Relaxed structures: amorphous Si74H26 at 2.096 g/cm³

A learned potential made each cell by melting and quenching, and DFT then relaxed it at 0 K.

A cell of the glass, at a fixed density (H32Si91), relaxed in r2SCAN+rVV10:
123
Lattice="12.704 0 0 0 12.704 0 0 0 12.704" pbc="T T T"
Si 2.104 10.935 0
Si 0.454 4.506 0.135
Si 10.523 10.23 0.142
Si 7.1 0.476 0.353
Si 4.718 6.873 0.414
Si 8.317 9.488 0.351
H 8.446 4.463 0.498
Si 5.69 11.331 0.553
Si 11.453 3.044 0.702
Si 1.372 8.839 0.72
Si 11.26 12.283 0.859
H 7.756 6.322 0.987
Si 10.982 6.797 1.147
Si 5.657 2.11 1.223
Si 8.755 7.388 1.228
H 5.75 6.312 1.329
H 12.048 1.839 1.366
Si 9.171 0.467 1.495
Si 3.494 1.229 1.535
Si 11.912 8.88 1.495
Si 3.624 11.587 1.623
H 10.617 3.705 1.736
Si 3.134 7.891 1.933
Si 6.964 10.237 2.113
H 9.247 1.783 2.198
H 3.94 4.898 2.151
H 11.834 12.007 2.208
Si 0.937 4.684 2.399
H 2.833 1.887 2.699
H 1.052 3.273 2.885
Si 2.945 5.729 2.903
H 7.866 3.615 2.965
Si 11.628 5.63 3.066
Si 8.577 11.543 3.093
Si 6.542 2.971 3.211
H 5.57 7.5 3.211
H 0.282 0.667 3.277
Si 3.376 9.891 3.285
Si 8.643 7.961 3.511
H 10.656 4.646 3.632
Si 6.423 8.62 3.712
H 5.633 4.025 3.757
Si 12.043 9.315 3.781
H 9.087 6.728 4.205
Si 9.822 9.894 4.162
H 4.044 0.066 4.346
H 7.984 12.206 4.283
H 9.875 0.985 4.368
Si 1.307 10.418 4.39
Si 0.788 12.694 4.499
Si 12.075 7.165 4.725
H 1.978 0.775 4.952
Si 6.752 1.407 4.999
Si 4.987 9.904 5.041
H 12.245 3.006 5.054
Si 3.32 5.702 5.19
Si 5.183 12.312 5.2
H 7.599 5.33 5.264
H 3.835 2.548 5.401
H 0.643 4.716 5.498
H 4.342 6.726 5.532
Si 9.022 1.313 5.552
H 9.36 2.74 5.822
Si 1.126 6.085 5.855
H 6.212 2.276 6.093
Si 10.382 6.83 6.308
Si 12.185 0.201 6.421
Si 3.587 3.656 6.375
Si 9.394 10.329 6.404
Si 12.359 2.513 6.458
Si 8.291 5.831 6.493
H 5.645 7.439 6.712
Si 1.69 10.001 6.692
Si 3.832 9.103 7.025
Si 10 12.452 7.048
Si 4.639 0.047 7.413
Si 6.896 7.418 7.517
Si 10.719 8.784 7.469
Si 1.69 2.985 7.554
H 6.5 3.717 7.826
Si 1.09 12.003 7.796
Si 10.764 3.408 7.876
Si 0.26 8.63 7.955
Si 7.88 9.436 7.982
H 7.723 1.124 8.116
Si 8.579 4.141 8.093
Si 11.248 5.641 8.08
Si 2.651 0.959 8.209
Si 1.018 6.357 8.175
Si 5.025 3.587 8.264
Si 3.225 7.255 8.466
Si 4.466 10.707 8.563
Si 6.538 0.47 8.753
Si 4.559 5.547 9.419
Si 9.549 8.522 9.437
Si 6.645 10.892 9.35
Si 10.155 12.255 9.445
Si 1.141 4.241 9.472
Si 6.539 6.688 9.704
Si 11.72 3.291 9.93
Si 5.316 1.969 10.043
H 8.815 12.57 10.028
Si 8.36 5.298 10.148
Si 10.386 6.409 10.115
Si 0.087 9.414 10.125
Si 0.97 11.5 10.062
Si 3.41 0.637 10.427
Si 11.502 1.077 10.534
Si 3.243 8.415 10.482
Si 10.662 10.168 10.515
Si 3.144 10.916 10.531
Si 5.466 8.072 11.277
Si 1.128 7.813 11.419
Si 2.192 3.789 11.533
Si 6.601 10.051 11.534
H 7.306 0.757 11.604
Si 10.129 2.652 11.574
Si 4.192 5.01 11.694
Si 12.059 6.294 11.831
Si 5.828 3.303 11.93
Si 8.114 3.836 11.891
Si 0.373 0.076 12.024
Si 2.25 1.53 12.23

A cell of the glass, at a fixed density (H32Si91), relaxed in r2SCAN+rVV10:
123
Lattice="12.704 0 0 0 12.704 0 0 0 12.704" pbc="T T T"
Si 9.694 3.581 0.045
Si 9.917 1.156 0.222
Si 11.727 4.856 0.189
H 1.907 8.473 0.284
H 6.684 1.879 0.577
Si 0.731 3.254 0.611
H 2.08 3.911 0.626
Si 6.016 5.3 0.733
Si 7.456 11.471 0.755
Si 5.19 11.19 0.89
Si 11.898 7.049 1.103
H 3.539 8.555 1.099
H 1.954 11.946 1.213
Si 9.747 7.912 1.48
Si 4.945 8.915 1.465
Si 10.977 11.819 1.484
Si 8.05 4.36 1.597
H 3.232 6.244 1.627
H 1.242 9.336 2.083
Si 4.46 5.829 2.376
H 12.617 6.972 2.41
Si 2.288 0.008 2.455
Si 0.949 1.955 2.542
Si 9.783 10.032 2.515
H 11.535 4.371 2.603
Si 4.614 12.702 2.625
Si 8.832 6.232 2.802
H 12.27 1.534 2.929
H 11.568 12.27 2.993
Si 7.886 11.305 3.064
Si 7.496 2.654 3.177
H 10.117 1.06 3.416
Si 5.215 2.161 3.37
Si 5.211 7.72 3.506
Si 0.867 9.422 3.517
Si 3.843 4.088 3.73
Si 8.713 0.701 3.8
H 9.876 5.754 3.762
Si 12.125 4.54 3.959
H 1.615 6.371 4.038
Si 1.574 3.578 4.06
Si 11.301 9.251 4.065
Si 7.34 7.198 4.268
H 10.981 7.81 4.263
Si 5.763 11.414 4.25
Si 1.501 11.529 4.287
H 12.049 5.967 4.356
Si 12.133 12.379 4.707
Si 1.665 7.663 4.786
Si 8.15 3.569 5.205
Si 10.548 3.675 5.481
Si 3.879 7.907 5.459
Si 6.814 5.393 5.622
Si 5.203 1.954 5.711
Si 4.486 10.123 5.756
Si 4.73 4.385 5.897
Si 11.308 10.599 5.923
H 10.983 2.173 6.043
Si 8.559 0.472 6.16
Si 12.455 1.358 6.227
Si 1.512 2.85 6.236
Si 2.788 11.704 6.214
Si 6.329 12.586 6.232
Si 8.533 7.888 6.287
Si 3.235 1.27 6.6
Si 0.322 7.619 6.713
Si 10.692 7.05 6.93
Si 9.595 11.398 7.191
Si 7.963 2.437 7.254
Si 3.962 6.291 7.295
Si 10.841 4.795 7.457
Si 5.945 10.496 7.479
Si 12.698 9.737 7.578
Si 7.628 6.135 7.676
Si 8.161 9.745 7.965
Si 1.484 4.201 8.207
Si 1.586 11.265 8.179
Si 1.694 6.558 8.272
H 10.385 12.014 8.314
Si 0.346 0.584 8.361
Si 8.875 4.237 8.431
H 1.518 1.505 8.523
Si 4.227 1.249 8.746
Si 6.384 2.13 8.934
H 2.703 3.686 8.903
Si 9.626 7.974 8.853
Si 5.696 6.223 8.961
H 4.393 12.513 9.095
Si 12.113 3.964 9.203
Si 11.476 9.221 9.493
Si 5.163 10.161 9.668
Si 11.825 1.741 9.938
H 3.472 1.861 9.873
Si 7.335 11.006 9.996
Si 6.213 4.157 10.138
H 3.222 5.78 10.081
Si 2.931 10.862 10.097
Si 7.659 0.626 10.295
Si 0.36 7.573 10.251
Si 5.181 7.929 10.5
Si 10.024 0.515 10.66
Si 8.521 4.386 10.726
Si 11.711 5.707 10.732
Si 9.456 6.541 10.686
H 3.726 7.762 10.801
H 2.284 9.729 10.827
H 1.718 4.196 10.99
Si 10.745 10.958 10.972
H 2.806 12.06 10.967
H 2.05 1.541 11.09
Si 2.849 5.089 11.342
Si 0.684 1.597 11.679
Si 8.597 10.264 11.776
Si 4.795 3.965 11.969
H 0.448 0.239 12.316
H 2.366 6.123 12.295
Si 8.502 8 12.256
H 4.43 11.414 12.331
H 4.534 2.586 12.483
Si 0.516 8.488 12.454
Si 7.622 0.906 12.641
Si 6.22 7.553 12.603
Si 12.327 10.735 12.64

A cell of the glass, at a fixed density (H32Si91), relaxed in r2SCAN+rVV10:
123
Lattice="12.704 0 0 0 12.704 0 0 0 12.704" pbc="T T T"
H 5.487 2.794 0.132
H 1.941 0.462 0.353
H 9.54 2.929 0.406
Si 10.038 4.333 0.495
Si 8.296 5.893 0.483
Si 12.194 8.587 0.478
Si 4.701 3.97 0.615
H 6.742 11.273 1.044
Si 1.097 3.457 1.178
Si 1.592 9.166 1.237
H 4.075 11.96 1.174
Si 10.534 11.4 1.324
H 10.179 0.137 1.39
Si 6.183 5.535 1.395
H 9.286 10.587 1.445
Si 2.117 6.912 1.711
Si 5.42 7.762 1.66
H 6.939 1.761 2.065
Si 11.767 4.249 2.107
H 12.16 0.388 2.278
Si 3.156 3.106 2.29
Si 8.97 7.229 2.293
H 11.425 10.995 2.437
Si 11.178 7.933 2.502
Si 6.493 10.953 2.481
H 1.598 1.231 2.614
Si 4.18 11.67 2.626
Si 0.104 6.248 2.717
Si 7.184 8.709 2.807
Si 1.883 10.78 2.971
Si 0.685 0.151 3.071
Si 6.25 2.219 3.314
Si 3.766 7.325 3.28
H 7.275 11.946 3.269
Si 4.098 1.186 3.419
Si 6.543 4.578 3.471
H 9.647 11.692 3.633
Si 8.665 5.479 3.956
Si 10.582 4.113 4.134
H 10.239 1.011 4.214
Si 3.002 4.176 4.376
Si 4.766 5.636 4.524
Si 11.325 9.053 4.558
Si 1.211 5.753 4.738
Si 0.882 9.698 4.841
Si 9.939 10.925 4.865
Si 9.71 2.152 5.011
H 5.369 12.1 4.963
Si 2.252 7.846 5.081
Si 7.099 8.276 5.079
Si 7.45 1.753 5.201
H 7.623 0.27 5.396
Si 0.696 0.528 5.368
Si 3.026 0.795 5.558
H 5.703 8.256 5.606
Si 11.862 5.317 5.686
Si 7.955 10.263 5.801
H 10.609 11.863 5.812
Si 8.418 6.591 6.011
Si 6.021 11.435 6.122
Si 10.739 7.308 6.151
Si 3.683 2.865 6.254
Si 0.781 11.203 6.621
Si 4.674 6.086 6.809
Si 5.99 2.344 6.949
Si 12.693 2.042 6.981
Si 3.474 8.051 7.032
Si 10.374 1.95 7.196
Si 3.009 11.75 7.196
Si 4.64 10.013 7.291
Si 12.128 4.182 7.636
Si 6.802 5.839 7.705
Si 3.204 4.526 7.796
Si 6.268 0.222 7.929
Si 8.253 10.051 8.034
H 0.636 1.336 8.138
Si 11.811 11.052 8.309
Si 11.224 7.401 8.438
Si 10.378 0.146 8.547
Si 6.422 3.75 8.736
Si 1.178 4.997 8.808
Si 10.022 3.576 8.87
Si 10.262 9.397 8.894
Si 8.24 12.203 8.922
Si 6.257 9.367 8.982
Si 2.611 8.2 9.217
Si 3.026 12.359 9.405
Si 9.849 5.827 9.484
Si 0.591 7.12 9.538
Si 6.357 7.127 9.596
Si 4.217 3.675 9.676
H 10.854 0.718 9.844
H 1.313 4.115 10.01
Si 5.264 12.445 9.985
H 0.001 2.25 10.061
Si 2.212 10.294 10.171
Si 7.987 3.617 10.401
Si 0.131 11.248 10.388
Si 3.193 1.669 10.485
Si 11.439 2.854 10.521
H 0.456 12.686 10.61
Si 4.29 7.194 10.679
H 5.679 0.94 10.795
Si 7.96 5.981 10.87
Si 6.039 10.477 11.012
Si 9.619 9.756 11.089
Si 8.094 11.487 11.133
H 1.573 1.939 11.212
Si 11.159 5.046 11.289
H 10.819 1.963 11.536
H 7.462 2.712 11.483
Si 3.712 5.057 11.493
H 9.055 8.529 11.734
Si 0.001 6.705 11.775
H 3.691 1.447 11.871
Si 11.489 10.502 12.13
H 8.3 12.512 12.197
Si 4.878 8.847 12.3
Si 2.926 10.079 12.318
H 12.356 0.915 12.491
Si 0.992 1.519 12.63
H 3.106 11.53 12.564
Si 1.734 5.407 12.654

A cell of the glass, at a fixed density (H32Si91), relaxed in r2SCAN+rVV10:
123
Lattice="12.704 0 0 0 12.704 0 0 0 12.704" pbc="T T T"
Si 7.668 5.424 0.147
Si 9.841 11.817 0.14
Si 4.458 0.958 0.318
Si 3.476 4.525 0.293
Si 3.571 6.824 0.294
H 0.942 7.992 0.416
Si 6.046 7.085 0.53
Si 10.26 8.074 0.541
H 11.742 8.126 0.469
Si 11.998 11.029 0.563
Si 5.973 2.561 1.02
Si 7.883 12.249 1.276
Si 1.776 3.522 1.503
Si 10.891 3.909 1.456
Si 1.503 7.18 1.534
Si 0.567 1.565 1.609
Si 10.915 1.56 1.573
Si 0.211 5.147 1.944
H 3.231 9.241 1.963
Si 4.387 10.191 1.961
Si 5.007 4.381 2.052
Si 3.55 12.383 2.068
Si 8.968 5.048 2.409
Si 6.602 6.019 2.495
Si 7.172 1.369 2.617
H 9.574 6.4 2.574
Si 9.813 8.95 2.686
Si 11.933 10.092 2.678
H 2.463 3.387 2.833
Si 8.004 10.481 2.817
Si 1.638 0.39 3.244
Si 0.799 8.466 3.346
Si 5.019 0.818 3.437
H 3.015 6.147 3.556
Si 5.96 9.677 3.633
Si 10.714 0.722 3.764
Si 4.745 3.109 3.905
H 1.838 9.206 4.118
Si 12.481 11.898 4.071
H 2.159 1.409 4.192
Si 12.581 4.701 4.209
Si 5.946 7.44 4.259
Si 7.028 2.895 4.462
Si 9.007 11.768 4.532
Si 8.976 4.172 4.623
Si 3.764 6.679 4.731
Si 12.256 7.005 4.71
Si 11 2.886 4.821
Si 10.127 7.938 4.801
H 1.147 4.403 4.949
H 3.87 3.427 5.07
H 2.992 7.805 5.311
H 2.443 10.929 5.438
Si 4.876 12.702 5.573
Si 6.117 10.767 5.678
H 3.847 5.608 5.755
H 1.578 0.463 5.888
Si 9.043 6.151 5.921
Si 9.972 10.054 5.906
Si 6.396 1.582 6.247
Si 12.077 11.025 6.209
Si 2.671 12.208 6.165
Si 8.231 0.282 6.311
Si 6.888 6.859 6.296
H 9.369 1.29 6.412
H 0.843 2.576 6.577
H 5.994 5.753 6.725
Si 12.092 2.382 6.864
H 7.192 4.044 6.934
Si 0.253 7.196 6.873
H 1.462 6.38 7.18
H 3.867 8.689 7.178
Si 0.547 9.424 7.429
Si 4.982 9.668 7.355
H 6.217 2.276 7.536
H 2.008 9.657 7.635
Si 11.758 0.124 7.684
H 11.82 6.705 7.704
Si 6.88 8.527 7.901
Si 8.776 9.845 7.924
Si 9.612 5.499 8.132
H 4.235 1.932 8.182
Si 7.71 4.091 8.323
H 4.556 6.299 8.294
Si 7.915 11.921 8.321
Si 2.507 12.248 8.444
Si 11.239 3.779 8.5
H 2.402 1.031 8.58
Si 9.303 2.535 8.898
Si 9.802 0.276 8.964
Si 4.455 11.105 9.102
H 0.57 6.667 9.297
Si 4.954 1.915 9.482
Si 0.38 11.947 9.527
Si 12.407 9.616 9.597
Si 4.928 6.262 9.74
Si 10.07 9.192 9.77
Si 6.183 12.588 9.781
Si 5.925 4.045 9.919
Si 9.226 7.004 9.865
Si 6.905 7.55 9.97
Si 0.824 7.627 10.401
Si 12.439 3.447 10.481
H 1.07 4.109 10.602
Si 12.384 1.09 10.946
Si 3.163 7.629 10.853
Si 3.662 9.953 10.949
Si 3.354 1.245 11.048
H 2.202 2.187 11.105
Si 10.136 0.638 11.208
Si 9.142 2.705 11.214
Si 2.269 11.848 11.183
H 0.053 7.03 11.524
H 3.994 3.866 11.764
Si 7.068 3.421 11.888
Si 10.759 4.181 11.921
Si 6.99 8.808 11.947
Si 9.207 9.7 11.919
Si 9.684 6.208 11.985
H 12.212 10.014 12.186
Si 6.237 12.337 12.211
Si 5.302 10.269 12.518
Si 0.741 0.022 12.694

A cell of the glass, at a fixed density (H32Si91), relaxed in r2SCAN+rVV10:
123
Lattice="12.704 0 0 0 12.704 0 0 0 12.704" pbc="T T T"
Si 3.006 4.977 0.231
H 11.561 6.655 0.268
Si 8.415 8.277 0.39
Si 9.607 4.42 0.462
Si 4.562 12.27 0.926
Si 6.597 2.805 1.019
H 12.508 3.396 1.06
Si 10.429 1.038 1.303
Si 6.579 5.129 1.322
Si 8.673 6.248 1.509
Si 1.043 8.731 1.492
Si 11.972 7.2 1.589
Si 9.893 11.541 1.621
Si 8.763 2.609 1.743
Si 7.619 11.747 1.78
Si 5.053 8.986 1.934
Si 7.26 9.498 1.988
H 10.822 7.991 2.127
Si 5.045 1.473 2.161
Si 1.439 0.984 2.375
Si 2.084 5.267 2.381
Si 4.309 11.011 2.835
Si 2.515 7.473 2.856
Si 11.981 1.604 2.985
Si 12.581 5.446 3.104
Si 0.473 10.001 3.3
Si 5.619 5.25 3.41
Si 2.081 11.63 3.41
Si 6.11 12.514 3.396
Si 3.233 1.974 3.505
Si 4.73 7.412 3.544
Si 11.076 10.883 3.452
Si 3.555 4.226 3.795
Si 8.73 6.632 3.823
Si 11.297 3.633 3.87
Si 8.972 3.238 3.956
Si 7.988 8.866 4.119
Si 11.071 0.177 4.558
Si 1.357 8.347 4.694
Si 7.524 4.906 4.799
Si 10.093 9.468 4.906
Si 10.622 7.21 5.044
Si 9.092 1.284 5.237
Si 0.111 6.47 5.205
Si 6.909 0.568 5.441
Si 3.614 1.037 5.653
Si 4.793 8.224 5.714
Si 2.54 11.638 5.705
Si 3.992 4.292 6.042
Si 6.835 9.289 6.087
Si 5.491 2.352 6.164
Si 11.349 3.596 6.202
Si 2.821 9.332 6.191
H 10.159 4.493 6.424
Si 4.991 6.208 6.829
Si 11.561 12.542 6.796
Si 6.544 11.476 6.935
Si 7.226 5.677 7.026
Si 10.545 10.455 6.994
Si 0.288 4.984 7.059
Si 10.324 1.734 7.188
Si 10.181 7.262 7.283
H 5.101 11.419 7.295
Si 1.048 12.359 7.37
Si 2.321 1.584 7.498
H 5.835 2.496 7.609
Si 2.265 3.887 7.552
Si 7.976 7.859 7.554
H 9.309 10.488 7.822
H 10.195 5.932 7.948
Si 11.866 8.744 7.903
Si 1.52 8.824 8.078
H 7.312 11.655 8.2
H 5.351 0.682 8.407
H 9.703 2.047 8.505
H 2.691 4.373 8.9
Si 4.036 1.013 9.007
Si 4.572 6.595 9.04
H 7.63 8.106 8.984
H 8.048 3.307 9.097
H 10.758 4.098 9.1
Si 1.537 10.906 9.101
Si 7.515 4.689 9.156
Si 11.951 4.992 9.17
H 5.497 7.713 9.405
Si 2.438 7.206 9.521
H 10.231 11.403 9.71
H 8.525 5.548 9.838
H 11.509 6.268 9.788
H 0.437 1.078 9.875
H 4.669 10.727 9.908
H 8.108 10.303 10.013
Si 3.525 11.683 10.015
Si 11.569 8.936 10.165
Si 5.425 4.821 10.281
H 10.123 8.688 10.449
Si 4.422 2.675 10.582
H 7.416 2.06 10.697
Si 9.147 11.12 10.686
Si 12.675 10.875 10.81
H 12.332 7.911 10.948
H 9.564 1.906 11.047
Si 0.567 4.374 10.964
H 8.596 12.455 11.035
Si 12.55 0.488 11.128
Si 2.625 8.414 11.48
H 6.548 11.138 11.491
Si 1.623 6.323 11.605
H 5.617 8.925 11.572
Si 6.333 1.761 11.675
Si 10.804 1.725 11.848
Si 2.411 3.042 11.76
H 8.832 4.398 11.882
H 7.623 8.04 11.853
Si 2.865 11.945 12.209
Si 5.126 5.835 12.422
Si 1.455 10.124 12.403
Si 11.723 3.736 12.535
Si 4.696 8.162 12.462
Si 6.524 12.252 12.477
H 11.314 9.48 12.585
Si 9.92 10.001 12.619
Si 1.543 1.055 12.682

A cell of the glass, at a fixed density (H32Si91), relaxed in r2SCAN+rVV10:
123
Lattice="12.704 0 0 0 12.704 0 0 0 12.704" pbc="T T T"
H 10.662 2.412 0.118
H 0.447 1.037 0.26
Si 0.868 5.592 0.298
Si 6.116 11.173 0.489
H 7.464 11.796 0.653
Si 4.007 3.405 0.874
Si 11.333 5.14 0.928
Si 1.741 7.629 1.278
H 11.175 11.367 1.284
Si 1.757 3.732 1.399
H 11.06 8.175 1.37
Si 10.475 3.052 1.459
Si 7.574 7.455 1.492
H 9.127 12.615 1.484
Si 0.816 1.576 1.605
Si 5.18 5.225 1.629
Si 8.136 3.233 1.746
Si 3.992 7.215 1.658
H 8.726 8.348 1.81
H 5.854 0.839 1.871
Si 2.859 10.811 2.037
Si 4.544 1.533 2.105
Si 10.351 12.188 2.21
Si 11.091 6.967 2.257
Si 7.313 5.334 2.545
Si 5.171 10.63 2.544
Si 2.575 0.425 2.595
Si 5.697 8.377 2.681
H 12.682 10.96 2.709
Si 11.5 1.488 2.817
Si 0.55 7.015 3.106
Si 1.312 4.854 3.451
Si 1.09 10.4 3.535
Si 7.59 2.2 3.796
H 2.912 4.944 4.103
Si 9.726 7.175 4.076
Si 5.246 2.469 4.23
Si 9.636 11.198 4.188
Si 5.798 11.772 4.536
Si 8.168 5.572 4.745
Si 8.648 9.123 4.747
Si 7.933 0.038 4.755
Si 0.405 8.568 4.754
Si 11.16 2.502 4.917
Si 6.408 8.39 4.9
Si 2.245 0.874 4.95
H 3.234 7.059 4.963
Si 9.008 3.459 5.127
Si 3.838 4.046 5.208
Si 0.172 4.027 5.305
Si 0.968 11.727 5.439
Si 4.491 0.676 5.56
Si 11.22 7.544 5.742
Si 2.351 7.939 5.784
Si 11.377 11.498 5.763
Si 1.995 2.888 6.143
Si 5.556 10.136 6.113
Si 6.724 6.608 6.376
Si 10.929 0.872 6.578
Si 12.225 5.78 6.741
H 6.61 3.045 6.946
Si 4.777 5.352 6.905
Si 9.543 8.677 6.915
Si 3.503 9.551 6.947
Si 8.649 0.651 6.954
Si 8.071 2.863 7.156
Si 1.755 10.946 7.479
Si 1.286 7.044 7.616
H 5.338 4.182 7.656
Si 11.093 10.179 7.685
H 11.77 1.061 7.787
Si 4.631 0.734 7.924
Si 6.786 10.076 8.06
H 4.493 2.2 8.219
Si 7.711 7.922 8.158
Si 1.831 3.529 8.416
Si 2.977 5.642 8.407
Si 0.428 9.213 8.361
Si 10.858 5.409 8.581
Si 8.221 11.827 8.632
Si 8.739 4.335 8.814
H 11.729 2.483 8.878
H 7.64 5.339 8.944
Si 2.699 12.483 8.961
H 5.027 7.802 9.095
Si 3.95 8.86 9.124
Si 12.346 3.765 9.287
Si 6.255 0.034 9.494
Si 10.174 11.006 9.641
H 3.565 6.015 9.726
Si 2.01 1.755 9.923
H 1.208 5.485 9.891
H 0.446 9.349 9.852
H 11.599 1.001 10.037
Si 5.292 10.645 9.982
H 3.758 3.937 10.286
Si 11.229 6.923 10.359
Si 7.877 8.165 10.535
H 10.318 2.491 10.576
H 0.786 1.665 10.75
H 12.508 3.718 10.773
Si 10.035 8.957 10.78
H 3.095 1.905 10.934
Si 9.227 3.449 10.885
Si 0.856 6.541 10.892
Si 11.438 12.493 10.857
Si 2.61 8.167 10.975
Si 3.189 11.482 11.05
H 0.064 11.883 11.119
Si 5.858 1.552 11.278
Si 4.756 3.606 11.325
Si 6.182 9.359 11.664
Si 9.999 5.461 11.794
H 10.777 0.147 12.133
Si 5.823 5.547 12.061
Si 7.924 6.476 12.079
Si 4.611 7.598 12.118
H 10.272 9.216 12.237
Si 7.819 2.227 12.319
Si 4.522 0.049 12.47
H 8.649 1 12.504
H 0.62 10.235 12.486
Si 2.062 9.853 12.559
